Relaxed surfaces of In2SbSe (P4/mmm)

Miller indices refer to the conventional cell with roughly a = 4.2 Å, c = 6.1 Å. A slab's termination, or an adsorbate's site, needn't be the most stable one. Unless it was free, the lattice is the bulk crystal's, which may come from another functional.

A (110) slab with OH added as an adsorbate (HIn6OSb3Se3), relaxed in RPBE with the first 8 atoms held:
14
Lattice="6.0524 0 0 0 6.1186 0 0 0 20.4586" pbc="T T F"
Sb 3.026 0 5.87
In 3.026 3.059 5.961
In 0 0 6.08
Se 0 3.059 6.062
Se 0 0 8.979
In 3.026 0 8.979
In 0 3.059 8.979
Sb 3.026 3.059 8.979
In 6.042 0.115 11.855
Se 6.044 3.024 11.864
In 3.142 3.032 11.997
Sb 3.005 6.071 12.529
O 3.017 5.922 14.567
H 2.94 0.689 14.962

A (110) slab with OH added as an adsorbate (HIn6OSb3Se3), relaxed in RPBE with the first 8 atoms held:
14
Lattice="6.0524 0 0 0 6.1186 0 0 0 20.4586" pbc="T T F"
Sb 3.026 0 5.87
In 3.026 3.059 5.961
In 0 0 6.08
Se 0 3.059 6.062
Se 0 0 8.979
In 3.026 0 8.979
In 0 3.059 8.979
Sb 3.026 3.059 8.979
In 0.053 0.19 11.851
Se 5.993 3.063 11.963
In 2.658 3.218 12.041
Sb 3.082 6.078 12.067
O 2.979 1.767 13.675
H 3.884 1.891 14.021
